Relaxed structures from a DFT study of one Ag atom on free-standing monolayer h-BN with a 21.8° tilt boundary of pentagons and heptagons, with N-N bonds

They can include metastable forms and reference structures, such as a clean host or a free molecule. Learned potentials proposed many of the starting structures, and made any amorphous part.

A slab (48 B and 48 N atoms), relaxed in r2SCAN+rVV10:
96
Lattice="13.253 0 0 0 19.338 0 0 0 14" pbc="T T F"
N 2.93 0 5.943
N 9.556 0 5.941
N 5.166 0.714 6.12
N 11.793 0.714 6.119
B 3.793 1.107 6.073
B 10.419 1.107 6.07
B 3.793 18.231 6.073
B 10.419 18.231 6.071
N 5.166 18.624 6.121
N 11.792 18.624 6.119
B 1.535 0 6.204
B 8.162 0 6.202
B 12.81 1.683 6.35
N 3.301 2.395 6.305
N 9.928 2.395 6.302
N 3.301 16.943 6.305
N 9.928 16.943 6.302
N 0.967 1.361 6.359
N 7.593 1.361 6.358
B 6.184 1.683 6.351
B 6.184 17.655 6.351
B 12.81 17.655 6.35
N 0.967 17.977 6.359
N 7.593 17.977 6.358
B 1.875 2.521 6.453
B 8.502 2.522 6.451
N 5.689 3.058 6.548
N 12.315 3.058 6.547
N 5.689 16.28 6.549
N 12.315 16.28 6.547
B 1.875 16.817 6.454
B 8.502 16.816 6.452
B 4.276 3.404 6.582
B 10.903 3.405 6.579
B 4.276 15.934 6.582
B 10.903 15.934 6.58
N 1.406 3.856 6.738
N 8.032 3.856 6.737
N 1.406 15.483 6.738
N 8.032 15.483 6.737
B 6.62 4.132 6.795
B 13.247 4.132 6.795
B 6.62 15.206 6.796
B 13.247 15.206 6.795
N 3.795 4.72 6.907
N 10.422 4.72 6.904
N 3.795 14.619 6.907
N 10.422 14.618 6.905
B 2.359 4.921 6.977
B 8.986 4.922 6.975
B 2.359 14.417 6.978
B 8.986 14.416 6.976
N 6.151 5.473 7.088
N 12.778 5.473 7.087
B 11.372 5.783 7.148
B 11.372 13.555 7.149
N 6.151 13.866 7.088
N 12.778 13.865 7.088
B 4.746 5.783 7.15
B 4.746 13.555 7.151
N 1.88 6.229 7.33
N 8.506 6.229 7.329
N 1.88 13.109 7.331
N 8.506 13.109 7.33
B 0.459 6.527 7.375
B 7.085 6.527 7.375
N 10.909 7.121 7.45
B 0.459 12.811 7.376
B 7.085 12.811 7.375
N 4.282 7.121 7.452
N 4.282 12.217 7.452
N 10.909 12.217 7.45
B 2.854 7.252 7.618
B 9.481 7.252 7.617
B 5.192 8.263 7.637
B 11.818 8.263 7.636
B 5.192 11.075 7.638
B 11.818 11.075 7.637
B 2.854 12.087 7.619
B 9.481 12.086 7.617
N 6.601 7.878 7.671
N 13.228 7.878 7.671
N 6.601 11.46 7.672
N 13.228 11.46 7.672
N 4.642 9.669 7.772
N 11.269 9.669 7.771
B 0.971 8.839 7.997
B 7.598 8.839 7.996
B 3.201 9.669 8.001
B 9.828 9.669 8
B 0.971 10.499 7.997
B 7.598 10.499 7.997
N 2.37 8.493 8.059
N 8.996 8.493 8.057
N 2.37 10.845 8.059
N 8.996 10.845 8.058

A slab (1 Ag, 48 B and 48 N atoms, net moment 1 μB), relaxed in r2SCAN+rVV10:
97
Lattice="13.253 0 0 0 19.338 0 0 0 14" pbc="T T F"
N 2.932 0.01 5.484
N 9.554 0.01 5.483
B 3.794 1.113 5.648
B 10.417 1.115 5.633
B 3.794 18.238 5.595
B 10.415 18.239 5.589
N 11.792 18.633 5.632
B 1.538 0.008 5.746
N 5.166 0.72 5.691
N 11.792 0.723 5.659
N 5.167 18.63 5.658
B 8.161 0.006 5.757
N 3.302 16.945 5.803
N 9.927 16.947 5.809
N 0.967 1.362 5.934
N 7.593 1.363 5.941
B 6.184 1.684 5.94
B 12.81 1.685 5.927
N 3.301 2.395 5.909
N 9.927 2.396 5.899
B 6.184 17.659 5.879
B 12.809 17.662 5.878
N 0.97 17.98 5.874
N 7.593 17.981 5.894
N 12.314 16.278 6.044
B 1.879 16.817 5.956
B 8.501 16.82 5.969
B 1.876 2.521 6.053
B 8.502 2.521 6.052
N 12.315 3.056 6.149
B 4.277 15.934 6.082
B 10.9 15.934 6.078
N 5.689 16.281 6.057
N 5.689 3.056 6.158
B 4.277 3.402 6.195
B 10.903 3.402 6.187
N 1.406 15.483 6.235
N 8.033 15.484 6.242
B 6.62 15.207 6.3
B 13.248 15.204 6.292
N 1.406 3.851 6.351
N 8.033 3.852 6.352
B 6.62 4.128 6.41
B 13.247 4.128 6.406
N 3.795 14.619 6.403
N 10.421 14.618 6.4
N 3.795 4.715 6.525
N 10.422 4.715 6.52
B 2.36 14.416 6.474
B 8.985 14.417 6.475
B 2.359 4.917 6.592
B 8.986 4.918 6.591
B 11.373 13.555 6.648
N 6.152 13.866 6.589
N 12.778 13.865 6.582
N 6.152 5.469 6.7
N 12.778 5.468 6.697
B 4.746 13.556 6.652
B 4.746 5.78 6.76
B 11.373 5.78 6.756
N 1.88 13.11 6.828
N 8.506 13.11 6.829
N 1.88 6.227 6.938
N 8.507 6.227 6.937
B 0.459 12.812 6.877
B 7.085 12.813 6.88
B 0.459 6.525 6.975
B 7.086 6.526 6.977
N 4.282 7.121 7.045
N 10.909 7.121 7.042
N 4.282 12.22 6.961
N 10.909 12.219 6.957
B 2.855 12.09 7.125
B 9.481 12.09 7.124
B 2.854 7.254 7.209
B 9.481 7.254 7.208
B 5.192 8.266 7.211
B 11.819 8.266 7.208
B 5.192 11.079 7.162
B 11.818 11.079 7.159
N 6.602 11.464 7.188
N 13.228 11.464 7.185
N 6.602 7.882 7.252
N 13.228 7.881 7.25
N 4.643 9.675 7.318
N 11.27 9.675 7.316
B 3.202 9.678 7.545
B 9.829 9.678 7.543
B 0.971 10.507 7.523
B 7.598 10.507 7.524
N 2.37 8.503 7.626
N 8.997 8.503 7.625
B 0.971 8.848 7.556
B 7.598 8.848 7.557
N 2.369 10.854 7.577
N 8.997 10.854 7.576
Ag 12.558 18.158 8.517

A slab (1 Ag, 48 B and 48 N atoms, net moment 1 μB), relaxed in r2SCAN+rVV10:
97
Lattice="13.253 0 0 0 19.338 0 0 0 14" pbc="T T F"
N 2.923 19.326 5.483
N 9.545 19.326 5.474
N 11.783 0.7 5.635
B 3.785 1.095 5.616
B 10.406 1.095 5.601
B 3.785 18.22 5.621
B 10.408 18.218 5.599
N 11.783 18.609 5.632
N 5.158 0.703 5.668
N 5.157 18.613 5.671
B 1.529 19.325 5.742
B 8.152 19.326 5.749
N 3.293 2.385 5.847
N 9.918 2.382 5.846
N 9.918 16.932 5.843
N 0.961 1.35 5.893
N 7.584 1.349 5.91
B 6.175 1.671 5.903
B 12.801 1.668 5.899
N 3.292 16.933 5.857
B 6.175 17.645 5.904
B 12.8 17.644 5.889
N 0.957 17.967 5.903
N 7.584 17.966 5.908
B 1.869 2.511 5.996
B 8.492 2.508 6.005
B 1.867 16.806 6.005
B 8.493 16.806 6.001
N 5.68 3.046 6.101
N 12.306 3.049 6.088
B 4.268 3.393 6.132
B 10.891 3.393 6.126
B 4.268 15.924 6.136
B 10.894 15.924 6.126
N 5.68 16.27 6.103
N 12.306 16.27 6.093
N 1.397 3.843 6.288
N 8.024 3.842 6.293
B 13.239 4.122 6.343
B 6.612 15.196 6.35
B 13.238 15.197 6.347
N 1.397 15.474 6.292
N 8.024 15.473 6.29
B 6.612 4.119 6.351
N 3.787 4.707 6.459
N 10.412 4.706 6.457
B 2.351 4.909 6.53
B 8.976 4.908 6.531
B 2.35 14.407 6.532
B 8.977 14.407 6.528
N 3.786 14.609 6.462
N 10.413 14.61 6.456
N 6.143 5.459 6.642
N 12.769 5.46 6.638
N 6.143 13.856 6.642
N 12.769 13.857 6.64
B 4.738 5.771 6.704
B 11.364 5.77 6.701
B 4.737 13.545 6.704
B 11.364 13.546 6.701
N 1.871 6.216 6.882
N 8.498 6.216 6.884
B 0.45 6.515 6.926
B 7.077 6.514 6.929
B 0.45 12.802 6.927
B 7.077 12.801 6.927
N 1.871 13.1 6.884
N 8.498 13.099 6.881
N 4.274 7.109 7.003
N 10.9 7.108 7.002
N 4.273 12.207 7.004
N 10.9 12.207 7
B 2.846 7.24 7.168
B 9.472 7.239 7.169
N 6.593 7.866 7.223
N 13.219 7.866 7.221
B 5.183 8.252 7.188
B 11.81 8.251 7.186
B 5.183 11.064 7.188
B 11.81 11.065 7.186
N 6.593 11.449 7.221
N 13.219 11.45 7.221
B 2.845 12.076 7.169
B 9.472 12.076 7.166
N 4.634 9.658 7.321
N 11.261 9.658 7.319
B 0.962 8.828 7.543
B 7.589 8.828 7.544
B 3.193 9.658 7.548
B 9.82 9.658 7.547
B 0.962 10.488 7.544
B 7.589 10.487 7.543
N 2.361 8.482 7.605
N 8.988 8.482 7.605
N 2.361 10.834 7.605
N 8.988 10.833 7.603
Ag 12.441 1.094 8.526

A slab (1 Ag, 48 B and 48 N atoms, net moment 1 μB), relaxed in r2SCAN+rVV10:
97
Lattice="13.253 0 0 0 19.338 0 0 0 14" pbc="T T F"
N 2.929 19.328 5.475
N 9.551 19.328 5.497
B 3.791 1.098 5.611
B 10.413 1.097 5.619
B 3.792 18.221 5.62
B 10.415 18.222 5.63
N 5.162 0.705 5.671
N 11.788 0.705 5.659
N 5.163 18.614 5.675
N 11.789 18.614 5.668
B 1.537 19.32 5.738
N 3.3 2.389 5.836
B 8.157 19.329 5.762
N 0.964 1.353 5.893
N 7.589 1.352 5.916
B 6.18 1.674 5.905
B 12.799 1.677 5.887
N 9.923 2.386 5.852
N 3.299 16.933 5.856
N 9.924 16.935 5.869
B 6.18 17.647 5.914
B 12.805 17.645 5.899
N 0.964 17.964 5.894
N 7.59 17.969 5.923
B 1.878 2.521 5.988
B 8.498 2.512 6.008
B 1.874 16.804 6.002
B 8.499 16.809 6.02
N 5.686 3.049 6.099
N 12.312 3.051 6.087
B 4.275 3.397 6.126
B 10.898 3.397 6.128
B 4.274 15.925 6.142
B 10.899 15.926 6.144
N 5.686 16.272 6.113
N 12.312 16.271 6.105
N 1.403 3.849 6.275
N 8.029 3.846 6.293
B 13.243 4.125 6.339
N 1.403 15.473 6.293
N 8.029 15.475 6.306
B 6.617 4.123 6.351
B 6.617 15.199 6.363
B 13.244 15.198 6.354
N 3.792 4.711 6.454
N 10.418 4.71 6.457
B 2.357 4.915 6.524
B 8.982 4.912 6.531
B 2.357 14.408 6.537
B 8.983 14.409 6.544
N 3.792 14.611 6.469
N 10.419 14.611 6.472
N 6.149 5.463 6.643
N 12.775 5.463 6.636
N 12.775 13.858 6.649
B 4.743 5.774 6.704
B 11.369 5.774 6.701
B 4.743 13.547 6.714
B 11.37 13.547 6.713
N 6.149 13.858 6.654
N 1.877 6.22 6.881
N 8.503 6.219 6.886
B 0.456 6.517 6.926
B 7.082 6.517 6.931
B 0.456 12.803 6.936
B 7.083 12.803 6.941
N 1.877 13.101 6.891
N 8.504 13.101 6.896
N 4.279 7.111 7.006
N 10.906 7.111 7.005
N 4.279 12.209 7.013
N 10.906 12.209 7.013
B 2.852 7.242 7.171
B 9.478 7.242 7.172
N 6.599 7.868 7.228
N 13.225 7.868 7.225
B 5.189 8.254 7.194
B 11.815 8.254 7.192
B 5.189 11.066 7.198
B 11.816 11.066 7.196
N 6.599 11.451 7.233
N 13.225 11.451 7.23
B 2.852 12.078 7.178
B 9.478 12.078 7.18
N 4.64 9.659 7.329
N 11.266 9.659 7.327
N 2.367 8.483 7.611
N 8.994 8.483 7.612
B 0.968 8.829 7.55
B 7.595 8.83 7.552
B 3.199 9.659 7.557
B 9.826 9.659 7.557
B 0.968 10.489 7.553
B 7.595 10.489 7.555
N 2.367 10.835 7.615
N 8.994 10.835 7.616
Ag 1.095 0.901 8.525

A slab (1 Ag, 48 B and 48 N atoms, net moment 1 μB), relaxed in r2SCAN+rVV10:
97
Lattice="13.253 0 0 0 19.338 0 0 0 14" pbc="T T F"
N 2.939 0.015 5.481
N 9.561 0.015 5.473
N 11.799 0.731 5.636
B 3.801 1.121 5.622
B 10.424 1.122 5.605
B 3.801 18.245 5.611
B 10.422 18.245 5.593
N 11.799 18.64 5.63
B 1.545 0.016 5.74
B 8.168 0.014 5.748
N 5.174 0.728 5.671
N 5.174 18.637 5.665
N 3.309 16.955 5.838
N 9.934 16.956 5.83
N 0.974 1.373 5.905
N 7.601 1.373 5.913
B 6.191 1.695 5.908
B 12.817 1.696 5.894
N 3.308 2.407 5.862
N 9.934 2.407 5.855
B 6.191 17.669 5.896
B 12.817 17.672 5.889
N 0.977 17.99 5.885
N 7.601 17.991 5.903
B 1.883 2.533 6.01
B 8.509 2.533 6.011
B 1.885 16.828 5.986
B 8.508 16.831 5.992
N 5.696 3.07 6.111
N 12.322 3.069 6.103
B 4.284 3.416 6.144
B 10.91 3.415 6.139
B 4.284 15.947 6.121
B 10.907 15.944 6.108
N 5.696 16.293 6.091
N 12.322 16.289 6.071
N 1.413 3.866 6.3
N 8.04 3.866 6.303
B 0.002 15.216 6.328
B 6.628 15.22 6.34
N 1.413 15.496 6.274
N 8.04 15.497 6.28
B 0.001 4.142 6.357
B 6.628 4.143 6.361
N 3.803 14.632 6.448
N 10.428 14.631 6.44
N 3.802 4.73 6.472
N 10.429 4.729 6.47
B 2.366 4.932 6.542
B 8.993 4.932 6.542
B 2.367 14.43 6.518
B 8.992 14.43 6.517
N 6.159 13.88 6.633
N 12.785 13.878 6.623
N 6.159 5.483 6.653
N 12.785 5.482 6.651
B 4.753 5.794 6.715
B 11.38 5.793 6.713
B 4.753 13.569 6.695
B 11.38 13.568 6.687
N 1.887 6.24 6.893
N 8.514 6.24 6.894
B 0.466 6.537 6.937
B 7.093 6.538 6.938
B 0.466 12.824 6.916
B 7.093 12.825 6.92
N 1.887 13.123 6.872
N 8.514 13.123 6.873
N 4.289 7.133 7.012
N 10.916 7.132 7.011
N 4.29 12.231 6.997
N 10.916 12.231 6.993
B 2.862 7.264 7.177
B 9.488 7.264 7.177
N 6.609 7.891 7.229
N 13.235 7.89 7.227
B 5.199 8.276 7.194
B 11.826 8.275 7.191
B 5.199 11.089 7.185
B 11.826 11.089 7.181
N 6.609 11.474 7.218
N 13.235 11.474 7.215
B 2.862 12.1 7.162
B 9.488 12.101 7.16
N 4.65 9.683 7.322
N 11.277 9.683 7.32
B 0.978 8.853 7.547
B 7.606 8.854 7.548
B 3.209 9.683 7.549
B 9.836 9.683 7.548
B 0.978 10.513 7.541
B 7.606 10.513 7.542
N 2.377 8.508 7.61
N 9.004 8.508 7.61
N 2.377 10.859 7.601
N 9.004 10.86 7.601
Ag 12.427 18.11 8.527

A slab (1 Ag, 48 B and 48 N atoms, net moment 1 μB), relaxed in r2SCAN+rVV10:
97
Lattice="13.253 0 0 0 19.338 0 0 0 14" pbc="T T F"
Ag 0.78 0.027 4.765
N 2.931 0.006 7.085
N 9.558 0.006 7.091
B 3.794 1.111 7.238
B 10.42 1.111 7.245
B 3.794 18.234 7.193
B 10.42 18.235 7.202
B 1.531 0.003 7.329
N 5.166 0.718 7.28
N 11.794 0.718 7.292
N 5.166 18.627 7.252
N 11.794 18.627 7.265
B 8.163 0.003 7.35
N 3.302 16.941 7.404
N 9.928 16.943 7.414
N 0.967 1.365 7.542
N 7.594 1.361 7.53
B 6.184 1.683 7.526
B 12.809 1.686 7.539
N 3.302 2.395 7.494
N 9.928 2.394 7.5
B 6.184 17.655 7.47
B 12.808 17.652 7.483
N 0.967 17.973 7.495
N 7.594 17.977 7.485
B 1.878 2.523 7.648
B 8.502 2.52 7.643
B 1.878 16.812 7.565
B 8.502 16.816 7.564
N 5.689 3.056 7.742
B 4.277 15.93 7.678
B 10.902 15.931 7.688
N 5.689 16.277 7.651
N 12.315 16.277 7.663
N 12.315 3.056 7.753
B 4.277 3.403 7.779
B 10.903 3.402 7.786
N 1.407 15.478 7.842
N 8.033 15.48 7.84
N 1.407 3.853 7.946
N 8.033 3.852 7.94
B 6.621 15.203 7.896
B 13.248 15.202 7.902
B 6.621 4.128 7.996
B 13.248 4.129 8.004
N 3.796 14.615 8.003
N 10.422 14.615 8.009
N 3.796 4.715 8.113
N 10.422 4.716 8.115
B 2.36 14.412 8.077
B 8.986 14.413 8.079
B 2.36 4.919 8.185
B 8.986 4.918 8.183
N 6.152 13.862 8.189
N 12.779 13.862 8.193
N 6.152 5.469 8.291
N 12.779 5.469 8.296
B 4.747 13.552 8.252
B 11.373 13.552 8.257
B 4.747 5.78 8.352
B 11.373 5.78 8.355
N 1.881 13.106 8.434
N 8.507 13.107 8.435
N 1.881 6.226 8.537
N 8.507 6.226 8.534
B 0.46 12.809 8.485
B 7.086 12.81 8.483
B 0.46 6.525 8.577
B 7.086 6.525 8.573
N 4.283 7.12 8.645
N 10.909 7.12 8.646
N 4.283 12.216 8.565
N 10.909 12.216 8.568
B 2.855 12.087 8.732
B 9.481 12.087 8.733
B 2.856 7.253 8.812
B 9.481 7.252 8.81
B 5.193 8.264 8.813
B 11.819 8.265 8.815
B 5.192 11.076 8.767
B 11.819 11.076 8.769
N 6.602 11.461 8.794
N 13.229 11.461 8.797
N 6.602 7.88 8.854
N 13.229 7.88 8.858
N 4.643 9.672 8.925
N 11.27 9.673 8.926
B 0.972 10.505 9.135
B 7.598 10.505 9.133
N 2.371 8.5 9.235
N 8.997 8.5 9.233
B 0.973 8.846 9.167
B 7.598 8.846 9.163
B 3.203 9.675 9.154
B 9.829 9.675 9.154
N 2.371 10.851 9.188
N 8.997 10.851 9.188

A slab (1 Ag, 48 B and 48 N atoms, net moment 1 μB), relaxed in r2SCAN+rVV10:
97
Lattice="13.253 0 0 0 19.338 0 0 0 14" pbc="T T F"
Ag 12.258 17.788 4.724
N 2.927 0.014 7.13
N 9.554 0.014 7.125
B 3.791 18.242 7.239
B 10.412 18.241 7.225
N 5.164 0.725 7.316
N 11.789 0.725 7.341
B 3.791 1.118 7.276
B 10.415 1.117 7.293
N 5.163 18.634 7.293
N 11.793 18.638 7.286
B 1.535 0.012 7.397
B 8.158 0.009 7.387
N 9.926 16.95 7.449
N 3.299 2.403 7.531
N 3.299 16.95 7.455
B 6.181 17.662 7.508
B 12.814 17.659 7.519
N 0.967 17.986 7.546
N 7.591 17.984 7.519
N 0.965 1.369 7.574
N 7.591 1.367 7.573
B 6.181 1.69 7.566
B 12.81 1.691 7.578
N 9.925 2.398 7.555
B 1.876 16.822 7.613
B 8.499 16.822 7.598
B 1.875 2.529 7.682
B 8.499 2.526 7.692
B 4.275 15.938 7.722
B 10.9 15.939 7.729
N 5.687 16.284 7.69
N 12.314 16.287 7.71
N 5.687 3.063 7.782
N 12.314 3.061 7.798
B 4.275 3.409 7.817
B 10.901 3.406 7.837
B 6.618 15.21 7.933
B 13.247 15.209 7.947
N 1.405 15.487 7.886
N 8.031 15.487 7.876
N 1.404 3.859 7.983
N 8.03 3.857 7.988
B 6.618 4.135 8.04
B 13.246 4.135 8.046
N 3.794 14.621 8.043
N 10.42 14.624 8.049
B 2.358 14.419 8.117
B 8.984 14.42 8.115
N 3.793 4.722 8.152
N 10.42 4.72 8.166
B 2.358 4.925 8.224
B 8.984 4.923 8.232
N 6.15 13.869 8.225
N 12.777 13.87 8.236
N 6.15 5.475 8.335
N 12.777 5.474 8.341
B 4.745 13.558 8.29
B 11.371 13.56 8.298
B 4.744 5.787 8.393
B 11.371 5.785 8.402
B 0.458 12.816 8.526
B 7.084 12.816 8.519
N 1.879 13.113 8.474
N 8.505 13.114 8.471
N 1.879 6.232 8.579
N 8.505 6.231 8.582
B 0.458 6.531 8.62
B 7.084 6.53 8.618
N 4.281 12.223 8.603
N 10.907 12.224 8.607
N 4.28 7.126 8.686
N 10.907 7.125 8.692
B 5.19 11.083 8.805
B 11.816 11.083 8.809
N 6.6 11.468 8.831
N 13.227 11.468 8.836
B 2.853 12.093 8.77
B 9.479 12.094 8.77
B 2.853 7.259 8.854
B 9.479 7.258 8.857
N 6.6 7.886 8.898
N 13.227 7.886 8.901
B 5.19 8.271 8.855
B 11.817 8.271 8.859
N 4.641 9.679 8.965
N 11.268 9.679 8.967
B 0.97 8.852 9.207
B 7.596 8.852 9.205
B 3.2 9.682 9.194
B 9.826 9.682 9.194
B 0.97 10.511 9.174
B 7.596 10.512 9.171
N 2.369 10.858 9.227
N 8.994 10.858 9.225
N 2.369 8.507 9.277
N 8.995 8.507 9.276

A slab (1 Ag, 48 B and 48 N atoms, net moment 1 μB), relaxed in r2SCAN+rVV10:
97
Lattice="13.253 0 0 0 19.338 0 0 0 14" pbc="T T F"
Ag 0.725 19.286 4.768
N 2.922 0.005 7.089
N 9.548 0.005 7.092
B 3.785 1.111 7.235
B 10.41 1.11 7.241
B 3.785 18.234 7.205
B 10.41 18.235 7.21
B 1.522 0.004 7.334
N 5.157 0.718 7.279
N 11.784 0.718 7.29
N 5.157 18.627 7.26
N 11.784 18.627 7.27
B 8.153 0.003 7.352
N 3.292 16.942 7.422
N 9.919 16.943 7.428
N 0.958 1.366 7.538
N 7.584 1.362 7.525
B 6.175 1.684 7.52
B 12.799 1.686 7.533
N 3.292 2.397 7.484
N 9.919 2.395 7.489
B 6.175 17.656 7.481
B 12.799 17.653 7.495
N 0.957 17.974 7.507
N 7.584 17.978 7.493
B 1.868 2.525 7.638
B 8.493 2.521 7.634
B 1.869 16.813 7.581
B 8.493 16.816 7.577
N 5.68 3.058 7.731
N 12.306 3.058 7.743
B 4.268 15.931 7.696
B 10.893 15.932 7.703
N 5.68 16.278 7.667
N 12.306 16.278 7.678
B 4.268 3.404 7.767
B 10.893 3.403 7.775
N 1.397 3.854 7.934
N 8.024 3.854 7.928
B 6.611 15.204 7.912
B 13.238 15.203 7.919
N 1.397 15.48 7.86
N 8.023 15.481 7.855
B 6.612 4.13 7.984
B 13.238 4.131 7.992
N 3.787 14.616 8.02
N 10.412 14.616 8.024
N 3.787 4.717 8.101
N 10.412 4.717 8.104
B 2.351 14.413 8.094
B 8.976 14.414 8.093
B 2.351 4.92 8.173
B 8.976 4.919 8.172
N 6.143 13.863 8.205
N 12.769 13.863 8.209
N 6.143 5.471 8.279
N 12.769 5.471 8.285
B 4.737 5.782 8.341
B 11.364 5.781 8.344
B 4.737 13.553 8.268
B 11.363 13.553 8.272
N 8.497 13.108 8.45
N 1.872 6.228 8.525
N 8.498 6.228 8.523
B 0.45 12.81 8.5
B 7.076 12.81 8.497
N 1.871 13.107 8.451
B 0.45 6.526 8.567
B 7.077 6.526 8.563
N 4.273 7.121 8.636
N 10.9 7.121 8.638
N 4.273 12.217 8.578
N 10.9 12.217 8.581
B 2.846 12.087 8.745
B 9.472 12.088 8.746
B 2.846 7.253 8.803
B 9.472 7.253 8.803
N 6.593 7.88 8.848
B 5.183 8.265 8.809
B 11.81 8.265 8.812
B 5.183 11.077 8.776
B 11.809 11.077 8.778
N 6.593 11.462 8.805
N 13.219 11.461 8.808
N 13.219 7.88 8.852
N 4.634 9.672 8.927
N 11.26 9.672 8.929
B 0.963 10.504 9.142
B 7.589 10.504 9.14
N 2.362 8.499 9.232
N 8.987 8.499 9.23
B 0.963 8.845 9.165
B 7.589 8.845 9.162
B 3.193 9.674 9.157
B 9.819 9.674 9.157
N 2.361 10.85 9.198
N 8.987 10.85 9.197

A slab (1 Ag, 48 B and 48 N atoms, net moment 1 μB), relaxed in r2SCAN+rVV10:
97
Lattice="13.253 0 0 0 19.338 0 0 0 14" pbc="T T F"
N 2.947 0.002 5.463
N 9.569 0.001 5.458
N 11.807 0.712 5.626
B 3.809 1.107 5.612
B 10.431 1.106 5.598
B 3.809 18.231 5.585
B 10.432 18.23 5.571
N 5.182 18.623 5.643
N 11.807 18.621 5.611
B 8.176 -0.002 5.732
N 5.182 0.714 5.659
B 1.553 19.335 5.722
N 3.316 16.941 5.805
N 9.942 16.941 5.799
N 0.985 1.359 5.888
N 7.608 1.358 5.908
B 6.199 1.679 5.904
B 12.825 1.676 5.898
N 3.317 2.393 5.859
N 9.942 2.392 5.855
B 6.199 17.653 5.867
B 12.824 17.653 5.853
N 0.981 17.975 5.867
N 7.608 17.975 5.876
B 1.893 2.519 6.004
B 8.516 2.516 6.014
N 12.33 16.277 6.044
B 1.891 16.814 5.955
B 8.517 16.814 5.957
N 5.704 3.053 6.116
N 12.329 3.057 6.097
B 4.292 3.399 6.149
B 10.914 3.401 6.139
B 4.291 15.93 6.081
B 10.918 15.931 6.076
N 5.704 16.276 6.052
N 1.421 15.479 6.234
N 8.048 15.479 6.237
N 1.421 3.849 6.304
N 8.048 3.848 6.312
B 0.009 15.203 6.293
B 6.636 15.202 6.296
B 0.01 4.129 6.358
B 6.636 4.125 6.37
N 3.81 14.614 6.402
N 10.437 14.615 6.4
N 3.81 4.712 6.482
N 10.436 4.713 6.476
B 2.374 14.412 6.473
B 9.001 14.412 6.473
B 2.375 4.915 6.551
B 9 4.915 6.552
B 11.388 13.552 6.648
N 6.167 13.861 6.587
N 12.793 13.862 6.585
N 6.167 5.465 6.664
N 12.793 5.466 6.655
B 4.761 5.776 6.724
B 11.387 5.777 6.718
B 4.761 13.551 6.65
N 1.895 13.105 6.828
N 8.522 13.105 6.828
N 1.895 6.223 6.902
N 8.522 6.222 6.905
B 0.474 6.522 6.941
B 7.1 6.521 6.946
B 0.474 12.809 6.876
B 7.101 12.808 6.878
N 4.297 7.116 7.017
N 10.924 7.116 7.014
N 4.297 12.214 6.957
N 10.924 12.215 6.956
B 2.869 12.085 7.123
B 9.496 12.085 7.122
B 2.87 7.249 7.181
B 9.496 7.248 7.181
N 6.617 7.875 7.229
N 13.243 7.876 7.225
B 5.207 8.261 7.189
B 11.834 8.261 7.186
B 5.207 11.074 7.155
B 11.833 11.074 7.153
N 6.617 11.458 7.183
N 13.243 11.459 7.182
N 4.658 9.668 7.305
N 11.284 9.668 7.303
B 0.986 8.841 7.538
B 7.613 8.841 7.54
B 3.217 9.671 7.532
B 9.844 9.671 7.531
B 0.986 10.5 7.516
B 7.613 10.5 7.517
N 2.385 8.495 7.605
N 9.012 8.495 7.606
N 2.385 10.847 7.572
N 9.012 10.847 7.571
Ag 12.507 1.262 8.542

A slab (48 B and 48 N atoms), relaxed in r2SCAN+rVV10:
96
Lattice="13.253 0 0 0 19.338 0 0 0 14" pbc="T T F"
N 2.93 19.332 5.93
N 9.557 19.332 5.928
B 3.793 1.104 6.034
B 10.42 1.104 6.033
N 5.166 0.712 6.092
N 11.793 0.712 6.091
B 3.793 18.229 6.086
B 10.42 18.229 6.084
N 5.166 18.622 6.124
N 11.793 18.622 6.123
B 1.536 -0.001 6.191
B 8.162 -0.001 6.19
N 3.301 2.397 6.239
N 9.928 2.397 6.239
N 0.967 1.363 6.32
N 7.593 1.363 6.319
B 6.184 1.684 6.306
B 12.81 1.684 6.306
N 3.301 16.946 6.345
N 9.928 16.946 6.342
B 1.876 2.524 6.393
B 8.502 2.524 6.393
B 6.184 17.658 6.372
B 12.81 17.658 6.371
N 0.967 17.979 6.374
N 7.594 17.979 6.374
N 5.689 3.063 6.481
N 12.315 3.063 6.482
B 4.276 3.409 6.509
B 10.903 3.409 6.51
B 1.875 16.821 6.49
B 8.502 16.821 6.488
B 4.277 15.939 6.629
B 10.903 15.939 6.628
N 5.689 16.285 6.591
N 12.316 16.285 6.59
N 1.406 3.861 6.665
N 8.032 3.861 6.665
B 6.62 4.138 6.723
B 13.247 4.138 6.723
N 3.795 4.726 6.829
N 10.422 4.726 6.83
B 6.62 15.213 6.844
B 13.247 15.213 6.845
N 1.406 15.489 6.788
N 8.033 15.489 6.787
B 2.359 4.928 6.901
B 8.986 4.928 6.901
N 6.152 5.479 7.013
N 12.778 5.478 7.015
B 2.359 14.424 7.03
B 8.986 14.424 7.03
N 3.795 14.626 6.96
N 10.422 14.626 6.96
B 4.746 5.789 7.078
B 11.373 5.788 7.079
N 6.152 13.872 7.138
N 12.778 13.873 7.139
B 4.746 13.561 7.198
B 11.373 13.561 7.198
N 1.88 6.234 7.257
N 8.507 6.234 7.257
B 0.459 6.531 7.308
B 7.085 6.531 7.307
N 4.282 7.124 7.39
N 10.909 7.124 7.391
B 0.459 12.816 7.419
B 7.086 12.816 7.418
N 1.88 13.115 7.38
N 8.507 13.115 7.38
N 4.282 12.221 7.487
N 10.909 12.221 7.487
B 2.854 7.253 7.556
B 9.481 7.253 7.556
N 6.601 7.879 7.621
N 13.228 7.879 7.621
B 5.191 8.264 7.595
B 11.818 8.264 7.596
B 5.192 11.076 7.652
B 11.819 11.076 7.652
N 6.602 11.461 7.695
N 13.228 11.461 7.696
B 2.854 12.088 7.653
B 9.481 12.088 7.653
N 4.643 9.667 7.758
N 11.269 9.667 7.758
N 2.37 8.488 8.014
N 8.996 8.488 8.014
B 0.971 8.835 7.963
B 7.598 8.835 7.962
B 3.202 9.664 7.986
B 9.828 9.664 7.986
B 0.972 10.493 8.001
B 7.598 10.493 8.001
N 2.37 10.839 8.072
N 8.997 10.839 8.072
